Relaxed structures from a DFT study of chain-C6 adsorbed on Al-terminated RuAl(100)

They can include metastable forms and reference structures, such as a clean host or a free molecule. Learned potentials proposed many of the starting structures, and made any amorphous part.

A slab (Al48C6Ru36), relaxed in rev-vdW-DF2 with the first 48 atoms held:
90
Lattice="10.7907 0 0 -4.1503 9.9606 0 0 0 25" pbc="T T F"
Al 0 0 6
Al 4.15 0.83 6
Al 8.3 1.66 6
Al 1.66 2.49 6
Al 5.81 3.32 6
Al -0.83 4.15 6
Al 3.32 4.98 6
Al 7.471 5.81 6
Al 0.83 6.64 6
Al 4.98 7.471 6
Al -1.66 8.3 6
Al 2.49 9.131 6
Ru 2.075 0.415 7.496
Ru 6.225 1.245 7.496
Ru -0.415 2.075 7.496
Ru 3.735 2.905 7.496
Ru 7.886 3.735 7.496
Ru 1.245 4.565 7.496
Ru 5.395 5.395 7.496
Ru -1.245 6.225 7.496
Ru 2.905 7.056 7.496
Ru 7.055 7.886 7.496
Ru 0.415 8.716 7.496
Ru 4.565 9.546 7.496
Al 0 0 8.993
Al 4.15 0.83 8.993
Al 8.3 1.66 8.993
Al 1.66 2.49 8.993
Al 5.81 3.32 8.993
Al -0.83 4.15 8.993
Al 3.32 4.98 8.993
Al 7.471 5.81 8.993
Al 0.83 6.64 8.993
Al 4.98 7.471 8.993
Al -1.66 8.3 8.993
Al 2.49 9.131 8.993
Ru 2.075 0.415 10.489
Ru 6.225 1.245 10.489
Ru -0.415 2.075 10.489
Ru 3.735 2.905 10.489
Ru 7.886 3.735 10.489
Ru 1.245 4.565 10.489
Ru 5.395 5.395 10.489
Ru -1.245 6.225 10.489
Ru 2.905 7.056 10.489
Ru 7.055 7.886 10.489
Ru 0.415 8.716 10.489
Ru 4.565 9.546 10.489
Al 3.346 4.947 11.945
Al 0.789 6.651 11.945
Al 5.021 7.46 11.945
Al 2.465 9.164 11.945
Al 0.029 0.009 11.99
Al 4.127 0.821 11.996
Al 8.297 1.691 11.99
Al 1.664 2.46 11.99
Al 5.833 3.33 11.996
Al -0.86 4.142 11.99
Al 7.471 5.785 11.996
Al -1.661 8.326 11.996
Ru 1.251 4.574 13.41
Ru 2.905 7.056 13.365
Ru 4.559 9.537 13.41
Ru 6.242 1.243 13.542
Ru -0.415 2.075 13.527
Ru 3.719 2.907 13.543
Ru 5.39 5.399 13.548
Ru -1.237 6.211 13.542
Ru 7.047 7.9 13.543
Ru 0.42 8.712 13.548
Ru 2.033 0.443 13.658
Ru 7.927 3.708 13.656
Al 4.164 0.835 14.812
Al 5.797 3.315 14.812
Al 3.294 5.015 14.775
Al 7.47 5.825 14.812
Al 0.871 6.631 14.775
Al 4.938 7.481 14.775
Al -1.659 8.286 14.812
Al 2.515 9.096 14.775
Al 10.677 0 14.954
Al 8.344 1.557 14.953
Al 1.616 2.595 14.954
Al -0.718 4.15 14.953
C 1.151 4.428 15.868
C 4.656 9.685 15.868
C 1.841 5.467 16.492
C 3.962 8.649 16.491
C 2.522 6.502 16.858
C 3.27 7.622 16.858

A slab (Al48C6Ru36), relaxed in rev-vdW-DF2 with the first 48 atoms held:
90
Lattice="10.7907 0 0 -4.1503 9.9606 0 0 0 25" pbc="T T F"
Al 0 0 6
Al 4.15 0.83 6
Al 8.3 1.66 6
Al 1.66 2.49 6
Al 5.81 3.32 6
Al -0.83 4.15 6
Al 3.32 4.98 6
Al 7.471 5.81 6
Al 0.83 6.64 6
Al 4.98 7.471 6
Al -1.66 8.3 6
Al 2.49 9.131 6
Ru 2.075 0.415 7.496
Ru 6.225 1.245 7.496
Ru -0.415 2.075 7.496
Ru 3.735 2.905 7.496
Ru 7.886 3.735 7.496
Ru 1.245 4.565 7.496
Ru 5.395 5.395 7.496
Ru -1.245 6.225 7.496
Ru 2.905 7.056 7.496
Ru 7.055 7.886 7.496
Ru 0.415 8.716 7.496
Ru 4.565 9.546 7.496
Al 0 0 8.993
Al 4.15 0.83 8.993
Al 8.3 1.66 8.993
Al 1.66 2.49 8.993
Al 5.81 3.32 8.993
Al -0.83 4.15 8.993
Al 3.32 4.98 8.993
Al 7.471 5.81 8.993
Al 0.83 6.64 8.993
Al 4.98 7.471 8.993
Al -1.66 8.3 8.993
Al 2.49 9.131 8.993
Ru 2.075 0.415 10.489
Ru 6.225 1.245 10.489
Ru -0.415 2.075 10.489
Ru 3.735 2.905 10.489
Ru 7.886 3.735 10.489
Ru 1.245 4.565 10.489
Ru 5.395 5.395 10.489
Ru -1.245 6.225 10.489
Ru 2.905 7.056 10.489
Ru 7.055 7.886 10.489
Ru 0.415 8.716 10.489
Ru 4.565 9.546 10.489
Al 0.007 0.008 11.966
Al 4.143 0.804 11.977
Al 8.31 1.675 11.975
Al 1.655 2.481 11.966
Al 5.815 3.33 11.966
Al -0.84 4.136 11.975
Al 3.327 5.006 11.978
Al 7.463 5.802 11.966
Al 0.849 6.67 11.997
Al 4.959 7.454 11.978
Al -1.639 8.317 11.977
Al 2.471 9.102 11.997
Ru 2.078 0.413 13.518
Ru 6.225 1.232 13.456
Ru 3.735 2.906 13.525
Ru 1.244 4.579 13.457
Ru 5.391 5.398 13.518
Ru -1.233 6.231 13.455
Ru 7.055 7.886 13.524
Ru 4.553 9.541 13.456
Ru -0.434 2.087 13.572
Ru 7.903 3.723 13.571
Ru 2.858 7.087 13.662
Ru 0.461 8.685 13.661
Al 10.775 0.005 14.769
Al 4.163 0.833 14.792
Al 1.649 2.503 14.77
Al 5.82 3.309 14.769
Al 3.307 4.978 14.792
Al 7.486 5.805 14.769
Al 4.977 7.484 14.792
Al -1.658 8.288 14.791
Al 8.269 1.615 14.877
Al -0.801 4.196 14.876
Al 0.768 6.551 15.057
Al 2.549 9.221 15.057
C 7.422 0.351 16.589
C 0.038 5.466 16.59
C 8.06 1.313 17.146
C -0.605 4.508 17.146
C 8.772 2.386 17.494
C -1.32 3.437 17.492

A slab (Al48C6Ru36), relaxed in rev-vdW-DF2 with the first 48 atoms held:
90
Lattice="10.7907 0 0 -4.1503 9.9606 0 0 0 25" pbc="T T F"
Al 0 0 6
Al 4.15 0.83 6
Al 8.3 1.66 6
Al 1.66 2.49 6
Al 5.81 3.32 6
Al -0.83 4.15 6
Al 3.32 4.98 6
Al 7.471 5.81 6
Al 0.83 6.64 6
Al 4.98 7.471 6
Al -1.66 8.3 6
Al 2.49 9.131 6
Ru 2.075 0.415 7.496
Ru 6.225 1.245 7.496
Ru -0.415 2.075 7.496
Ru 3.735 2.905 7.496
Ru 7.886 3.735 7.496
Ru 1.245 4.565 7.496
Ru 5.395 5.395 7.496
Ru -1.245 6.225 7.496
Ru 2.905 7.056 7.496
Ru 7.055 7.886 7.496
Ru 0.415 8.716 7.496
Ru 4.565 9.546 7.496
Al 0 0 8.993
Al 4.15 0.83 8.993
Al 8.3 1.66 8.993
Al 1.66 2.49 8.993
Al 5.81 3.32 8.993
Al -0.83 4.15 8.993
Al 3.32 4.98 8.993
Al 7.471 5.81 8.993
Al 0.83 6.64 8.993
Al 4.98 7.471 8.993
Al -1.66 8.3 8.993
Al 2.49 9.131 8.993
Ru 2.075 0.415 10.489
Ru 6.225 1.245 10.489
Ru -0.415 2.075 10.489
Ru 3.735 2.905 10.489
Ru 7.886 3.735 10.489
Ru 1.245 4.565 10.489
Ru 5.395 5.395 10.489
Ru -1.245 6.225 10.489
Ru 2.905 7.056 10.489
Ru 7.055 7.886 10.489
Ru 0.415 8.716 10.489
Ru 4.565 9.546 10.489
Al 0.009 0.018 11.973
Al 4.165 0.826 11.987
Al 8.297 1.645 11.963
Al 1.65 2.503 11.987
Al 5.787 3.276 11.993
Al -0.797 4.145 11.983
Al 3.288 4.942 11.993
Al 7.462 5.836 11.962
Al 0.818 6.631 11.962
Al 5.008 7.473 11.962
Al -1.646 8.315 11.973
Al 2.473 9.159 11.983
Ru 7.869 3.729 13.4
Ru 2.905 7.039 13.4
Ru 2.076 0.416 13.518
Ru 3.738 2.91 13.525
Ru 5.389 5.385 13.5
Ru -1.236 6.219 13.451
Ru 4.556 9.552 13.451
Ru 6.242 1.206 13.647
Ru -0.435 2.134 13.596
Ru 1.202 4.566 13.647
Ru 7.054 7.883 13.57
Ru 0.477 8.72 13.596
Al 10.765 0.016 14.767
Al 4.129 0.847 14.824
Al 8.308 1.659 14.794
Al 1.684 2.477 14.823
Al 7.537 5.82 14.798
Al 0.826 6.647 14.794
Al 4.963 7.536 14.798
Al -1.635 8.283 14.767
Al 5.792 3.286 14.918
Al 3.296 4.951 14.918
Al -0.985 4.231 15.032
Al 2.625 9.018 15.032
C 5.791 4.719 16.405
C 4.619 5.501 16.405
C 8.399 4.686 16.483
C 3.586 7.894 16.483
C 7.154 4.873 16.745
C 4.237 6.817 16.746

A slab (Al48C6Ru36), relaxed in rev-vdW-DF2 with the first 48 atoms held:
90
Lattice="10.7907 0 0 -4.1503 9.9606 0 0 0 25" pbc="T T F"
Al 0 0 6
Al 4.15 0.83 6
Al 8.3 1.66 6
Al 1.66 2.49 6
Al 5.81 3.32 6
Al -0.83 4.15 6
Al 3.32 4.98 6
Al 7.471 5.81 6
Al 0.83 6.64 6
Al 4.98 7.471 6
Al -1.66 8.3 6
Al 2.49 9.131 6
Ru 2.075 0.415 7.496
Ru 6.225 1.245 7.496
Ru -0.415 2.075 7.496
Ru 3.735 2.905 7.496
Ru 7.886 3.735 7.496
Ru 1.245 4.565 7.496
Ru 5.395 5.395 7.496
Ru -1.245 6.225 7.496
Ru 2.905 7.056 7.496
Ru 7.055 7.886 7.496
Ru 0.415 8.716 7.496
Ru 4.565 9.546 7.496
Al 0 0 8.993
Al 4.15 0.83 8.993
Al 8.3 1.66 8.993
Al 1.66 2.49 8.993
Al 5.81 3.32 8.993
Al -0.83 4.15 8.993
Al 3.32 4.98 8.993
Al 7.471 5.81 8.993
Al 0.83 6.64 8.993
Al 4.98 7.471 8.993
Al -1.66 8.3 8.993
Al 2.49 9.131 8.993
Ru 2.075 0.415 10.489
Ru 6.225 1.245 10.489
Ru -0.415 2.075 10.489
Ru 3.735 2.905 10.489
Ru 7.886 3.735 10.489
Ru 1.245 4.565 10.489
Ru 5.395 5.395 10.489
Ru -1.245 6.225 10.489
Ru 2.905 7.056 10.489
Ru 7.055 7.886 10.489
Ru 0.415 8.716 10.489
Ru 4.565 9.546 10.489
Al 8.268 1.691 11.948
Al 5 7.452 11.95
Al 4.138 0.84 12.004
Al 1.704 2.497 11.976
Al 5.795 3.308 11.974
Al -0.827 4.184 11.984
Al 3.304 4.957 11.99
Al 7.492 5.83 11.984
Al 0.798 6.634 11.997
Al -1.654 8.282 12.004
Al 2.457 9.145 11.957
Al -4.098 9.938 11.962
Ru -0.408 2.06 13.388
Ru 2.908 7.069 13.413
Ru 4.583 9.586 13.384
Ru 7.894 3.756 13.467
Ru 5.377 5.392 13.523
Ru 7.047 7.889 13.535
Ru 0.42 8.703 13.547
Ru 2.041 0.413 13.608
Ru 6.253 1.238 13.584
Ru 3.739 2.934 13.579
Ru 1.212 4.573 13.557
Ru -1.204 6.166 13.685
Al 4.156 0.828 14.807
Al 8.336 1.708 14.826
Al 1.636 2.518 14.791
Al 5.835 3.335 14.796
Al 7.442 5.809 14.805
Al 4.965 7.479 14.765
Al -1.662 8.278 14.823
Al 2.528 9.105 14.805
Al 3.279 5.071 14.948
Al 6.566 9.919 14.932
Al -0.868 4.005 15.042
Al 0.938 6.656 14.988
C 2.776 6.844 15.878
C 9.301 0.028 16.494
C 9.46 2.627 16.466
C 3.526 7.891 16.455
C 4.255 8.926 16.675
C 9.255 1.394 16.778

A slab (Al48C6Ru36), relaxed in rev-vdW-DF2 with the first 48 atoms held:
90
Lattice="10.7907 0 0 -4.1503 9.9606 0 0 0 25" pbc="T T F"
Al 0 0 6
Al 4.15 0.83 6
Al 8.3 1.66 6
Al 1.66 2.49 6
Al 5.81 3.32 6
Al -0.83 4.15 6
Al 3.32 4.98 6
Al 7.471 5.81 6
Al 0.83 6.64 6
Al 4.98 7.471 6
Al -1.66 8.3 6
Al 2.49 9.131 6
Ru 2.075 0.415 7.496
Ru 6.225 1.245 7.496
Ru -0.415 2.075 7.496
Ru 3.735 2.905 7.496
Ru 7.886 3.735 7.496
Ru 1.245 4.565 7.496
Ru 5.395 5.395 7.496
Ru -1.245 6.225 7.496
Ru 2.905 7.056 7.496
Ru 7.055 7.886 7.496
Ru 0.415 8.716 7.496
Ru 4.565 9.546 7.496
Al 0 0 8.993
Al 4.15 0.83 8.993
Al 8.3 1.66 8.993
Al 1.66 2.49 8.993
Al 5.81 3.32 8.993
Al -0.83 4.15 8.993
Al 3.32 4.98 8.993
Al 7.471 5.81 8.993
Al 0.83 6.64 8.993
Al 4.98 7.471 8.993
Al -1.66 8.3 8.993
Al 2.49 9.131 8.993
Ru 2.075 0.415 10.489
Ru 6.225 1.245 10.489
Ru -0.415 2.075 10.489
Ru 3.735 2.905 10.489
Ru 7.886 3.735 10.489
Ru 1.245 4.565 10.489
Ru 5.395 5.395 10.489
Ru -1.245 6.225 10.489
Ru 2.905 7.056 10.489
Ru 7.055 7.886 10.489
Ru 0.415 8.716 10.489
Ru 4.565 9.546 10.489
Al 10.783 0.015 11.968
Al 4.13 0.827 11.953
Al 8.326 1.664 11.961
Al 1.653 2.49 11.964
Al 5.809 3.351 11.976
Al -0.825 4.16 11.975
Al 3.328 5 12.016
Al 7.457 5.797 12
Al 0.836 6.622 11.976
Al 4.961 7.46 12.009
Al -1.654 8.302 11.957
Al 2.51 9.097 11.972
Ru 6.236 1.212 13.411
Ru 7.064 7.898 13.436
Ru 2.089 0.419 13.542
Ru -0.405 2.081 13.523
Ru 3.731 2.884 13.49
Ru 7.878 3.754 13.543
Ru 1.254 4.564 13.542
Ru 0.42 8.713 13.462
Ru 5.388 5.404 13.622
Ru -1.265 6.226 13.552
Ru 2.908 7.074 13.588
Ru 4.539 9.546 13.56
Al 4.213 0.793 14.816
Al 8.287 1.668 14.758
Al 1.682 2.491 14.802
Al 5.831 3.208 14.771
Al -0.831 4.143 14.799
Al 0.825 6.662 14.785
Al -1.658 8.308 14.772
Al 6.639 9.945 14.771
Al 3.257 4.985 14.957
Al 7.506 5.857 14.99
Al 4.979 7.579 14.952
Al 2.432 9.137 14.983
C 5.765 6.073 15.94
C 4.898 4.992 16.215
C 5.889 0.158 16.589
C 5.254 3.759 16.787
C 5.583 1.254 17.148
C 5.362 2.574 17.203
